Relaxed structures from a DFT study of a vacancy on an inner site of N in free-standing monolayer MoSi2N4

They can include metastable forms and reference structures, such as a clean host or a free molecule. Learned potentials proposed many of the starting structures, and made any amorphous part.

A slab (Mo36N143Si72, charge -2, net moment 1 μB), relaxed in HSE06:
251
Lattice="17.2989 0 0 -8.6494 14.9813 0 0 0 23" pbc="T T F"
N 4.323 0.832 8.025
N 7.207 0.83 8.022
N 10.088 0.83 8.02
N 12.973 0.832 8.021
N 2.88 3.329 8.035
N 5.765 3.328 8.024
N 8.648 3.328 8.022
N 11.53 3.329 8.02
N 14.415 3.33 8.034
N -1.442 5.828 8.021
N 1.44 5.825 8.024
N 4.323 5.826 8.023
N 7.207 5.826 8.023
N 10.09 5.827 8.022
N 12.973 5.829 8.02
N -2.883 8.326 8.02
N 0 8.324 8.025
N 2.882 8.324 8.023
N 5.765 8.324 8.023
N 8.649 8.324 8.023
N 11.533 8.325 8.022
N -4.324 10.822 8.022
N -1.441 10.821 8.023
N 1.441 10.82 8.024
N 4.324 10.82 8.023
N 7.207 10.821 8.024
N 10.091 10.822 8.024
N -5.767 13.319 8.025
N -2.883 13.317 8.024
N -0.001 13.316 8.023
N 2.883 13.316 8.025
N 5.766 13.319 8.024
N 8.648 13.32 8.035
N 1.432 0.838 8.061
N 15.862 0.838 8.06
N -0.003 3.322 8.06
Si 5.763 1.662 8.534
Si 8.648 1.662 8.532
Si 11.533 1.663 8.531
Si 4.32 4.159 8.537
Si 7.205 4.16 8.533
Si 10.091 4.16 8.532
Si 12.975 4.161 8.534
Si -2.881 6.659 8.531
Si -0.001 6.655 8.537
Si 2.879 6.656 8.534
Si 5.763 6.658 8.533
Si 8.649 6.659 8.532
Si 11.534 6.659 8.532
Si -4.324 9.157 8.532
Si -1.441 9.155 8.534
Si 1.441 9.154 8.535
Si 4.323 9.156 8.533
Si 7.207 9.158 8.533
Si 10.091 9.159 8.533
Si -5.766 11.656 8.535
Si -2.883 11.653 8.534
Si 0 11.652 8.534
Si 2.883 11.653 8.535
Si 5.766 11.657 8.534
Si 8.649 11.658 8.537
Si -1.443 14.148 8.534
Si 1.442 14.148 8.534
Si -4.327 14.151 8.538
Si 4.327 14.152 8.538
Si -0.003 1.667 8.622
Si 2.878 1.664 8.555
Si 14.416 1.665 8.557
Si -1.441 4.161 8.557
Si 1.436 4.159 8.561
Si -7.21 14.154 8.555
Si 7.207 14.155 8.561
N 14.391 1.645 10.274
N -0.003 1.666 10.349
N 2.897 1.651 10.275
N 5.774 1.659 10.262
N 8.648 1.661 10.261
N 11.52 1.66 10.258
N -1.437 4.192 10.274
N 1.432 4.175 10.277
N 4.328 4.162 10.263
N 7.208 4.16 10.262
N 10.086 4.161 10.26
N 12.965 4.167 10.259
N -2.885 6.671 10.258
N 0 6.663 10.266
N 2.882 6.663 10.262
N 5.766 6.66 10.262
N 8.648 6.659 10.261
N 11.53 6.663 10.26
N -4.323 9.158 10.261
N -1.44 9.159 10.263
N 1.441 9.158 10.264
N 4.323 9.156 10.262
N 7.206 9.155 10.262
N 10.092 9.156 10.262
N -5.758 11.649 10.262
N 8.651 11.65 10.263
N -2.879 11.651 10.264
N 0.001 11.652 10.264
N 2.881 11.651 10.264
N 5.761 11.65 10.262
N -7.189 14.144 10.275
N -4.317 14.144 10.267
N -1.439 14.146 10.264
N 1.439 14.146 10.263
N 4.32 14.147 10.266
N 7.191 14.151 10.277
Mo 14.408 0.002 11.504
Mo 1.474 2.486 11.544
Mo 4.336 2.492 11.495
Mo 7.21 2.494 11.495
Mo 10.086 2.495 11.493
Mo 12.956 2.496 11.488
Mo 15.817 2.519 11.534
Mo -2.891 5.009 11.488
Mo -0.005 4.999 11.504
Mo 2.885 4.998 11.492
Mo 5.767 4.994 11.493
Mo 8.648 4.994 11.492
Mo 11.527 4.997 11.49
Mo -4.326 7.496 11.493
Mo -1.441 7.497 11.496
Mo 1.44 7.494 11.497
Mo 4.324 7.492 11.494
Mo 7.207 7.491 11.493
Mo 10.09 7.492 11.492
Mo -5.763 9.987 11.495
Mo -2.881 9.989 11.496
Mo 0.001 9.989 11.497
Mo 2.882 9.988 11.496
Mo 5.764 9.987 11.494
Mo 8.65 9.987 11.493
Mo -7.198 12.477 11.495
Mo -4.318 12.482 11.499
Mo -1.439 12.483 11.497
Mo 1.441 12.483 11.497
Mo 4.321 12.484 11.497
Mo 7.205 12.481 11.492
Mo -8.624 14.959 11.545
Mo -5.754 14.974 11.507
Mo -2.877 14.977 11.499
Mo 0 14.979 11.496
Mo 2.878 14.978 11.496
N 2.932 1.66 12.733
N 5.775 1.661 12.73
N 8.649 1.663 12.727
N 11.522 1.662 12.727
N 14.357 1.671 12.718
N -1.476 4.209 12.718
N 1.468 4.186 12.721
N 4.33 4.164 12.723
N 7.209 4.161 12.724
N 10.087 4.162 12.723
N 12.964 4.167 12.718
N -2.887 6.669 12.727
N 0 6.666 12.732
N 2.884 6.663 12.727
N 5.767 6.659 12.724
N 8.649 6.659 12.723
N 11.53 6.661 12.723
N -4.323 9.157 12.727
N -1.44 9.159 12.729
N 1.442 9.158 12.729
N 4.324 9.156 12.727
N 7.207 9.154 12.724
N 10.092 9.154 12.724
N -5.759 11.646 12.73
N 5.763 11.649 12.727
N 8.65 11.646 12.723
N -2.878 11.65 12.73
N 0.001 11.651 12.73
N 2.881 11.651 12.729
N -7.18 14.109 12.733
N -4.313 14.142 12.737
N -1.437 14.146 12.73
N 1.439 14.146 12.729
N 4.318 14.145 12.732
N 7.2 14.114 12.722
Si -0.021 1.677 13.874
Si 14.445 1.664 14.437
Si -1.426 4.137 14.436
Si 1.431 4.139 14.446
Si 12.983 4.156 14.449
Si 7.222 14.17 14.446
Si 2.852 1.656 14.459
Si 5.756 1.66 14.462
Si 8.651 1.662 14.458
Si 11.545 1.661 14.459
Si 4.318 4.155 14.454
Si 7.206 4.158 14.455
Si 10.095 4.159 14.453
Si -2.874 6.65 14.459
Si 0 6.646 14.464
Si 2.877 6.65 14.459
Si 5.764 6.656 14.454
Si 8.65 6.658 14.453
Si 11.537 6.657 14.453
Si -4.322 9.156 14.458
Si -1.439 9.152 14.461
Si 1.441 9.152 14.46
Si 4.324 9.155 14.458
Si 7.208 9.158 14.454
Si 10.093 9.158 14.454
Si -5.768 11.663 14.462
Si -2.882 11.653 14.462
Si 0.002 11.651 14.461
Si 2.886 11.654 14.46
Si 5.771 11.662 14.459
Si 8.652 11.662 14.454
Si -1.442 14.148 14.462
Si 1.446 14.148 14.461
Si -7.216 14.18 14.459
Si -4.331 14.153 14.47
Si 4.336 14.155 14.464
N 1.391 0.861 14.849
N 15.905 0.855 14.824
N 0.004 3.277 14.823
N 4.321 0.832 14.98
N 7.208 0.831 14.968
N 10.093 0.832 14.967
N 12.983 0.834 14.973
N 2.887 3.328 14.962
N 5.767 3.328 14.963
N 8.65 3.328 14.963
N 11.534 3.329 14.96
N 14.416 3.329 14.954
N -1.439 5.818 14.973
N 1.441 5.818 14.971
N 4.326 5.824 14.962
N 7.209 5.825 14.961
N 10.092 5.826 14.96
N 12.975 5.825 14.96
N -2.881 8.321 14.967
N 0.001 8.321 14.969
N 2.884 8.321 14.966
N 5.767 8.322 14.963
N 8.65 8.323 14.961
N 11.534 8.322 14.963
N -4.324 10.82 14.968
N -1.44 10.818 14.969
N 1.444 10.819 14.968
N 4.327 10.82 14.966
N 7.21 10.82 14.963
N 10.092 10.819 14.963
N -5.768 13.32 14.98
N -2.881 13.315 14.972
N 0.002 13.316 14.969
N 2.886 13.317 14.969
N 5.773 13.321 14.971
N 8.652 13.314 14.962

A slab (Mo36N143Si72, charge +1), relaxed in rev-vdW-DF2:
251
Lattice="17.4158 0 0 -8.7079 15.0825 0 0 0 23" pbc="T T F"
N 1.448 0.84 8.017
N 4.352 0.839 8.018
N 7.256 0.839 8.016
N 10.16 0.838 8.016
N 13.064 0.839 8.019
N 15.968 0.84 8.017
N 0 3.348 8.017
N 2.904 3.353 8.01
N 5.806 3.352 8.016
N 8.708 3.352 8.015
N 11.61 3.352 8.016
N 14.512 3.353 8.01
N -1.451 5.863 8.018
N 1.451 5.863 8.018
N 4.354 5.865 8.016
N 7.257 5.866 8.015
N 10.159 5.866 8.015
N 13.062 5.865 8.016
N -2.903 8.378 8.016
N 0 8.377 8.019
N 2.903 8.378 8.016
N 5.805 8.379 8.015
N 8.708 8.379 8.015
N 11.61 8.379 8.015
N -4.355 10.893 8.016
N -1.452 10.893 8.017
N 1.452 10.893 8.017
N 4.355 10.893 8.016
N 7.257 10.893 8.016
N 10.159 10.893 8.015
N -5.807 13.408 8.018
N -2.905 13.408 8.019
N 0 13.407 8.017
N 2.905 13.408 8.019
N 5.807 13.408 8.018
N 8.708 13.405 8.01
Si 0 1.676 8.522
Si 2.902 1.678 8.499
Si 5.807 1.677 8.51
Si 8.708 1.677 8.51
Si 11.609 1.677 8.51
Si 14.514 1.678 8.499
Si -1.452 4.188 8.499
Si 1.452 4.188 8.499
Si 4.357 4.191 8.508
Si 7.258 4.19 8.51
Si 10.158 4.19 8.51
Si 13.059 4.191 8.509
Si -2.904 6.704 8.51
Si 0 6.702 8.512
Si 2.904 6.704 8.51
Si 5.807 6.704 8.51
Si 8.708 6.703 8.51
Si 11.609 6.704 8.51
Si -4.355 9.217 8.51
Si -1.452 9.217 8.511
Si 1.452 9.217 8.511
Si 4.355 9.217 8.51
Si 7.257 9.216 8.51
Si 10.159 9.216 8.51
Si -5.806 11.729 8.51
Si -2.903 11.731 8.511
Si 0 11.731 8.511
Si 2.903 11.731 8.511
Si 5.806 11.729 8.51
Si 8.708 11.728 8.508
Si -7.259 14.245 8.499
Si -4.355 14.245 8.512
Si -1.451 14.245 8.511
Si 1.452 14.245 8.511
Si 4.355 14.245 8.512
Si 7.259 14.245 8.499
N 0 1.676 10.277
N 2.89 1.692 10.25
N 5.804 1.677 10.257
N 8.708 1.677 10.257
N 11.612 1.677 10.257
N 14.526 1.691 10.251
N -1.459 4.171 10.251
N 1.458 4.171 10.25
N 4.354 4.19 10.256
N 7.257 4.19 10.256
N 10.159 4.19 10.257
N 13.062 4.189 10.257
N -2.903 6.701 10.257
N 0 6.692 10.259
N 2.903 6.701 10.257
N 5.806 6.703 10.256
N 8.708 6.703 10.257
N 11.61 6.703 10.256
N -4.355 9.217 10.256
N -1.451 9.214 10.257
N 1.452 9.214 10.257
N 4.355 9.217 10.257
N 7.257 9.217 10.256
N 10.159 9.217 10.256
N -5.807 11.732 10.257
N -2.905 11.732 10.257
N 0 11.731 10.257
N 2.905 11.732 10.257
N 5.807 11.732 10.257
N 8.708 11.731 10.256
N -7.276 14.248 10.25
N -1.453 14.246 10.257
N 1.454 14.246 10.257
N 7.276 14.248 10.251
N -4.364 14.25 10.259
N 4.364 14.25 10.259
Mo 0 -0.001 11.502
Mo 2.886 0.01 11.501
Mo 5.802 0.002 11.501
Mo 8.708 0.001 11.502
Mo 11.614 0.002 11.501
Mo 14.53 0.01 11.501
Mo -1.452 2.514 11.502
Mo 1.452 2.514 11.501
Mo 4.354 2.516 11.503
Mo 7.257 2.514 11.502
Mo 10.159 2.514 11.502
Mo 13.062 2.516 11.503
Mo 0 5.008 11.501
Mo 2.905 5.026 11.503
Mo 5.806 5.028 11.502
Mo 8.708 5.028 11.502
Mo 11.61 5.028 11.502
Mo 14.511 5.026 11.503
Mo -4.354 7.541 11.502
Mo -1.451 7.537 11.501
Mo 1.451 7.537 11.501
Mo 4.354 7.541 11.502
Mo 7.257 7.541 11.502
Mo 10.159 7.541 11.502
Mo -5.806 10.055 11.502
Mo -2.903 10.055 11.502
Mo 0 10.054 11.501
Mo 2.903 10.055 11.502
Mo 5.806 10.055 11.502
Mo 8.708 10.054 11.502
Mo -4.358 12.571 11.501
Mo -1.453 12.57 11.501
Mo 1.453 12.57 11.501
Mo 4.358 12.571 11.501
Mo 7.259 12.568 11.503
Mo 10.157 12.568 11.503
N 2.891 1.685 12.741
N 5.804 1.676 12.747
N 8.708 1.676 12.748
N 11.612 1.676 12.747
N 14.524 1.685 12.741
N -1.453 4.176 12.741
N 1.453 4.176 12.741
N 4.355 4.19 12.749
N 7.257 4.19 12.748
N 10.159 4.19 12.748
N 13.06 4.19 12.749
N -2.902 6.702 12.747
N 0 6.691 12.744
N 2.902 6.702 12.747
N 5.805 6.703 12.748
N 8.708 6.703 12.748
N 11.611 6.703 12.748
N -4.354 9.217 12.747
N -1.451 9.214 12.746
N 1.451 9.214 12.746
N 4.354 9.217 12.747
N 7.257 9.217 12.748
N 10.159 9.217 12.748
N -5.806 11.732 12.747
N -2.905 11.732 12.746
N 0 11.731 12.746
N 2.905 11.732 12.746
N 5.806 11.732 12.747
N 8.708 11.729 12.749
N -7.27 14.25 12.741
N -1.454 14.246 12.746
N 1.454 14.246 12.746
N 7.27 14.25 12.741
N -4.365 14.251 12.744
N 4.365 14.251 12.744
Si 0 1.676 14.396
Si 2.906 1.682 14.488
Si 5.806 1.677 14.494
Si 8.708 1.676 14.494
Si 11.61 1.677 14.494
Si 14.509 1.681 14.488
Si -1.458 4.19 14.488
Si 1.458 4.19 14.488
Si 4.359 4.193 14.495
Si 7.258 4.19 14.494
Si 10.158 4.19 14.494
Si 13.057 4.192 14.495
Si -2.905 6.703 14.494
Si 0 6.701 14.489
Si 2.904 6.703 14.494
Si 5.807 6.704 14.494
Si 8.708 6.703 14.494
Si 11.609 6.704 14.494
Si -4.354 9.217 14.493
Si -1.451 9.217 14.491
Si 1.451 9.217 14.492
Si 4.354 9.217 14.493
Si 7.257 9.215 14.494
Si 10.159 9.215 14.494
Si -5.806 11.729 14.493
Si -2.903 11.731 14.491
Si 0 11.731 14.491
Si 2.903 11.731 14.492
Si 5.806 11.729 14.494
Si 8.708 11.725 14.495
Si -7.26 14.239 14.488
Si -4.355 14.246 14.489
Si -1.452 14.245 14.492
Si 1.452 14.245 14.492
Si 4.355 14.246 14.489
Si 7.26 14.239 14.488
N 1.434 0.848 14.943
N 15.981 0.848 14.944
N 0 3.332 14.944
N 4.348 0.84 14.984
N 7.255 0.838 14.988
N 10.161 0.838 14.988
N 13.068 0.84 14.985
N 2.903 3.352 14.986
N 5.806 3.352 14.99
N 8.708 3.351 14.989
N 11.61 3.352 14.99
N 14.512 3.352 14.986
N -1.45 5.859 14.984
N 1.45 5.859 14.984
N 4.354 5.866 14.99
N 7.257 5.865 14.989
N 10.159 5.865 14.989
N 13.062 5.866 14.99
N -2.902 8.378 14.987
N 0 8.375 14.984
N 2.902 8.378 14.988
N 5.805 8.379 14.989
N 8.708 8.379 14.989
N 11.611 8.379 14.989
N -4.355 10.894 14.987
N -1.452 10.893 14.986
N 1.452 10.893 14.986
N 4.355 10.894 14.988
N 7.256 10.893 14.99
N 10.159 10.893 14.989
N -5.81 13.411 14.984
N -2.906 13.409 14.984
N 0 13.407 14.986
N 2.906 13.409 14.985
N 5.81 13.411 14.985
N 8.708 13.406 14.986

A slab (Mo36N143Si72, net moment 1 μB), relaxed in rev-vdW-DF2:
251
Lattice="17.4158 0 0 -8.7079 15.0825 0 0 0 23" pbc="T T F"
N 1.449 0.843 8.02
N 4.357 0.838 8.002
N 7.26 0.837 8.006
N 10.162 0.838 8.008
N 13.065 0.84 8.013
N 15.971 0.843 8.023
N 0.002 3.349 8.019
N 2.906 3.355 8.002
N 5.809 3.352 8.004
N 8.71 3.352 8.007
N 11.612 3.352 8.009
N 14.515 3.354 8.009
N -1.45 5.865 8.009
N 1.453 5.869 8.001
N 4.356 5.869 8.004
N 7.258 5.867 8.007
N 10.16 5.866 8.009
N 13.062 5.866 8.009
N -2.903 8.38 8.009
N 0.001 8.38 8.01
N 2.904 8.383 8.006
N 5.807 8.382 8.008
N 8.709 8.381 8.009
N 11.611 8.381 8.009
N -4.355 10.895 8.01
N -1.451 10.894 8.01
N 1.453 10.895 8.009
N 4.356 10.897 8.01
N 7.258 10.896 8.011
N 10.159 10.895 8.011
N -5.807 13.411 8.014
N -2.903 13.408 8.01
N 0.002 13.407 8.009
N 2.906 13.409 8.012
N 5.81 13.411 8.017
N 8.71 13.41 8.012
Si 0.004 1.68 8.546
Si 2.906 1.679 8.502
Si 5.808 1.676 8.505
Si 8.71 1.676 8.508
Si 11.612 1.677 8.511
Si 14.517 1.68 8.507
Si -1.448 4.189 8.514
Si 1.454 4.193 8.505
Si 4.357 4.192 8.504
Si 7.259 4.19 8.507
Si 10.16 4.19 8.509
Si 13.063 4.191 8.51
Si -2.901 6.703 8.509
Si 0.002 6.703 8.509
Si 2.904 6.706 8.504
Si 5.807 6.705 8.507
Si 8.709 6.705 8.509
Si 11.611 6.704 8.51
Si -4.354 9.218 8.51
Si -1.451 9.218 8.51
Si 1.452 9.219 8.509
Si 4.355 9.22 8.509
Si 7.258 9.219 8.51
Si 10.16 9.219 8.51
Si -5.806 11.734 8.512
Si -2.903 11.732 8.511
Si 0.001 11.732 8.51
Si 2.904 11.733 8.511
Si 5.807 11.733 8.513
Si 8.709 11.733 8.512
Si -4.353 14.247 8.511
Si -1.45 14.245 8.509
Si 1.453 14.245 8.51
Si 4.356 14.247 8.515
Si 7.262 14.249 8.511
Si -7.257 14.251 8.516
N 2.916 1.673 10.243
N 5.812 1.674 10.248
N 1.452 4.201 10.245
N 4.36 4.192 10.247
N 2.904 6.709 10.248
N 0.004 1.681 10.294
N 8.71 1.675 10.252
N 11.609 1.674 10.254
N 14.516 1.685 10.253
N -1.45 4.18 10.255
N 7.26 4.19 10.251
N 10.16 4.189 10.253
N 13.061 4.188 10.254
N -2.902 6.702 10.253
N 0 6.698 10.253
N 5.807 6.706 10.251
N 8.709 6.705 10.253
N 11.611 6.704 10.253
N -4.354 9.218 10.254
N -1.452 9.216 10.254
N 1.451 9.218 10.253
N 4.355 9.22 10.253
N 7.257 9.22 10.254
N 10.159 9.219 10.254
N -5.807 11.734 10.256
N -2.904 11.732 10.254
N 0 11.731 10.254
N 2.904 11.732 10.255
N 5.805 11.733 10.257
N 8.707 11.735 10.257
N -4.358 14.247 10.255
N -1.451 14.244 10.253
N 1.452 14.244 10.254
N 4.358 14.247 10.258
N -7.271 14.255 10.259
N 7.273 14.25 10.258
Mo 2.896 0.007 11.499
Mo 5.806 0 11.498
Mo 8.708 -0.001 11.499
Mo 11.61 0 11.501
Mo 14.518 0.004 11.506
Mo 17.395 0.012 11.528
Mo 1.487 2.522 11.488
Mo 4.365 2.514 11.492
Mo 7.26 2.513 11.497
Mo 10.158 2.513 11.499
Mo 13.056 2.512 11.502
Mo 15.945 2.489 11.516
Mo 0.002 5.016 11.497
Mo 2.909 5.034 11.49
Mo 5.809 5.03 11.495
Mo 8.709 5.028 11.498
Mo 11.61 5.028 11.499
Mo 14.512 5.024 11.497
Mo -4.354 7.541 11.499
Mo -1.45 7.539 11.498
Mo 1.451 7.54 11.497
Mo 4.355 7.544 11.497
Mo 7.258 7.543 11.498
Mo 10.16 7.542 11.499
Mo -5.806 10.057 11.5
Mo -2.903 10.055 11.499
Mo 0 10.054 11.499
Mo 2.902 10.055 11.499
Mo 5.805 10.056 11.5
Mo 8.708 10.056 11.5
Mo -7.26 12.573 11.501
Mo -4.355 12.571 11.499
Mo -1.452 12.569 11.499
Mo 1.451 12.569 11.5
Mo 4.354 12.57 11.502
Mo 7.256 12.57 11.505
N 2.92 1.683 12.733
N 5.809 1.675 12.743
N 8.708 1.675 12.745
N 11.607 1.674 12.748
N -1.463 4.179 12.732
N 1.468 4.192 12.727
N 4.359 4.192 12.738
N 7.258 4.19 12.742
N 10.159 4.189 12.744
N 13.059 4.19 12.745
N -2.902 6.701 12.743
N 0 6.696 12.741
N 2.904 6.705 12.742
N 5.806 6.704 12.742
N 8.708 6.704 12.744
N 11.611 6.703 12.744
N -4.354 9.217 12.745
N -1.451 9.215 12.744
N 1.451 9.216 12.744
N 4.354 9.218 12.745
N 7.256 9.218 12.745
N 10.159 9.218 12.745
N -5.806 11.733 12.745
N -2.904 11.731 12.744
N -0.001 11.73 12.744
N 2.902 11.731 12.746
N 5.803 11.731 12.748
N 8.708 11.73 12.748
N -7.268 14.244 12.74
N -4.359 14.247 12.743
N -1.452 14.244 12.744
N 1.451 14.244 12.746
N 4.356 14.246 12.749
N 14.498 1.674 12.751
N 7.252 14.239 12.752
Si -0.007 1.67 14.223
Si 2.895 1.677 14.473
Si 5.8 1.675 14.488
Si 8.706 1.674 14.489
Si 11.611 1.674 14.493
Si 14.516 1.672 14.494
Si -1.455 4.179 14.474
Si 1.452 4.179 14.466
Si 4.353 4.188 14.481
Si 7.255 4.188 14.486
Si 10.158 4.188 14.488
Si 13.06 4.188 14.489
Si -2.902 6.698 14.487
Si 0 6.695 14.483
Si 2.9 6.698 14.486
Si 5.804 6.702 14.486
Si 8.707 6.702 14.487
Si 11.61 6.702 14.488
Si -4.355 9.216 14.488
Si -1.452 9.213 14.487
Si 1.449 9.213 14.487
Si 4.352 9.215 14.489
Si 7.255 9.216 14.489
Si 10.159 9.216 14.489
Si -5.808 11.733 14.489
Si -2.905 11.73 14.488
Si -0.002 11.729 14.488
Si 2.901 11.729 14.49
Si 5.804 11.731 14.493
Si 8.706 11.729 14.492
Si -7.264 14.247 14.483
Si -4.359 14.247 14.486
Si -1.454 14.244 14.488
Si 1.449 14.243 14.49
Si 4.353 14.244 14.493
Si 7.255 14.248 14.497
N 1.418 0.853 14.906
N 15.99 0.851 14.933
N -0.003 3.314 14.894
N 4.345 0.839 14.989
N 7.253 0.837 14.989
N 10.158 0.836 14.99
N 13.062 0.836 14.999
N 2.902 3.35 14.978
N 14.51 3.349 14.987
N 5.804 3.351 14.986
N 8.706 3.35 14.988
N 11.609 3.35 14.99
N -1.451 5.854 14.983
N 1.448 5.854 14.983
N 4.353 5.863 14.986
N 7.255 5.864 14.987
N 10.158 5.864 14.988
N 13.061 5.864 14.989
N -2.903 8.375 14.988
N -0.001 8.372 14.986
N 2.9 8.375 14.988
N 5.804 8.377 14.989
N 8.707 8.378 14.989
N 11.61 8.378 14.989
N -4.357 10.893 14.989
N -1.454 10.89 14.988
N 1.449 10.89 14.989
N 4.352 10.892 14.99
N 7.255 10.891 14.992
N 10.158 10.892 14.991
N -5.812 13.411 14.988
N -2.907 13.407 14.988
N -0.003 13.405 14.989
N 2.901 13.405 14.99
N 5.804 13.408 14.998
N 8.705 13.404 14.99
